Relaxed structures: GaAs0.9375P0.0625/GaAs0.875P0.125 on AlP0.75Sb0.25(001)

Each layer is strained to the substrate's lattice, and an alloy is one quasirandom cell.

Bulk GaAs0.9375P0.0625, strained in its (001) plane (GaAs0.9375P0.0625), relaxed in r2SCAN+rVV10:
{"group": "P-4m2", "cell": {"a": 7.975, "c": 11.27}, "sites": [["As", "1a", 0, 0, 0], ["As", "1b", 0.5, 0.5, 0], ["As", "1c", 0.5, 0.5, 0.5], ["As", "2g", 0, 0.5, 0.0001], ["As", "2g", 0, 0.5, 0.5001], ["As", "8l", 0.2489, 0.2491, 0.7489], ["Ga", "4j", 0, 0.2443, 0.6216], ["Ga", "4j", 0, 0.25, 0.1252], ["Ga", "4k", 0.2491, 0.5, 0.8741], ["Ga", "4k", 0.2498, 0.5, 0.3749], ["P", "1d", 0, 0, 0.5]]}

Bulk GaAs0.875P0.125, strained in its (001) plane (GaAs0.875P0.125), relaxed in r2SCAN+rVV10:
{"group": "C2", "cell": {"a": 11.278, "b": 11.278, "c": 11.218, "beta": 90.0}, "sites": [["As", "4c", 0.124, 0.6251, 0.6261], ["As", "4c", 0.1248, 0.874, 0.3738], ["As", "4c", 0.1249, 0.3759, 0.8761], ["As", "4c", 0.1251, 0.376, 0.374], ["As", "4c", 0.1252, 0.8741, 0.8761], ["As", "4c", 0.126, 0.1251, 0.1239], ["As", "4c", 0.126, 0.1249, 0.6261], ["Ga", "2a", 0, 0.5055, 0], ["Ga", "2a", 0, 0.9998, 0], ["Ga", "2b", 0, 0.5, 0.5], ["Ga", "2b", 0, 0.9991, 0.5], ["Ga", "4c", 0.0003, 0.2506, 0.2492], ["Ga", "4c", 0.0027, 0.7472, 0.2463], ["Ga", "4c", 0.2466, 0.5024, 0.2455], ["Ga", "4c", 0.247, 0.7473, 0.0035], ["Ga", "4c", 0.2495, 0.7504, 0.5007], ["Ga", "4c", 0.2499, 0.4999, 0.7501], ["P", "4c", 0.1239, 0.6249, 0.1238]]}

A superlattice of the two layers (44 As, 48 Ga and 4 P atoms), relaxed in r2SCAN:
96
Lattice="7.9748 0 0 0 7.9748 0 0 0 33.7328" pbc="T T T"
Ga 3.999 0 0.692
Ga 7.963 0.006 0.682
Ga 0 3.982 0.698
Ga 3.988 3.986 0.709
As 1.99 0.004 2.092
As 5.985 0.004 2.113
As 1.989 3.984 2.113
As 5.985 3.984 2.115
Ga 1.988 1.99 3.522
Ga 5.987 1.993 3.529
Ga 1.99 5.985 3.512
Ga 5.984 5.981 3.519
As 3.986 1.992 4.928
As 0.001 5.983 4.932
As 3.986 5.983 4.922
As 0.001 1.992 4.953
Ga 3.986 3.989 6.335
Ga 3.987 7.973 6.337
Ga 0.001 3.999 6.358
Ga 0 7.963 6.36
As 2.004 3.997 7.761
As 5.97 3.997 7.761
As 2.004 7.964 7.761
As 5.97 7.965 7.761
Ga 1.998 1.993 9.153
Ga 5.977 1.992 9.156
Ga 2.042 5.981 9.194
Ga 5.933 5.982 9.196
As 0.002 1.991 10.562
As 3.985 1.992 10.569
As 0.002 5.983 10.561
P 3.986 5.982 10.566
Ga 3.987 4.035 11.933
Ga 3.983 7.927 11.94
Ga 0.001 3.99 11.967
Ga 0.005 7.972 11.976
As 2.003 3.996 13.364
As 5.973 3.996 13.359
As 2.003 7.965 13.386
As 5.972 7.966 13.362
Ga 2.007 2.006 14.783
Ga 5.969 1.994 14.762
Ga 1.992 5.969 14.801
Ga 5.984 5.98 14.779
As 3.998 2.003 16.2
As 7.965 2.004 16.175
As 3.998 5.97 16.203
As 7.964 5.971 16.202
Ga 3.992 0 17.594
Ga 7.97 0.007 17.585
Ga 4.036 3.986 17.635
Ga 7.926 3.981 17.624
As 1.99 0.005 18.996
As 5.985 0.004 19.003
As 1.989 3.983 18.995
P 5.985 3.983 19.003
Ga 1.988 1.996 20.411
Ga 5.986 2.04 20.378
Ga 5.984 5.936 20.367
Ga 1.989 5.978 20.398
As 3.994 2.001 21.797
As 7.967 2.001 21.822
As 3.993 5.974 21.79
As 7.967 5.973 21.8
Ga 0 3.999 23.234
Ga 3.987 3.989 23.21
Ga 3.993 7.973 23.199
Ga 7.967 7.963 23.221
As 2.004 3.997 24.631
As 5.97 3.998 24.63
As 2.003 7.966 24.629
As 5.97 7.964 24.628
Ga 1.997 2 26.03
Ga 5.977 1.993 26.017
Ga 2.042 5.975 26.067
Ga 5.934 5.982 26.059
As 3.995 2 27.435
As 7.967 2.003 27.431
P 3.995 5.974 27.434
As 7.969 5.973 27.43
Ga 4.031 4.033 28.819
Ga 3.99 7.928 28.786
Ga 7.973 7.973 28.821
Ga 7.93 3.991 28.86
As 2.003 3.996 30.211
P 5.971 3.998 30.208
As 2.003 7.966 30.214
As 5.973 7.967 30.214
Ga 2.006 1.997 31.614
Ga 5.968 2.042 31.571
Ga 5.983 5.935 31.586
Ga 1.992 5.978 31.629
As 3.998 2.002 33.02
As 7.964 2.003 32.995
As 3.998 5.972 33.022
As 7.964 5.973 33.019
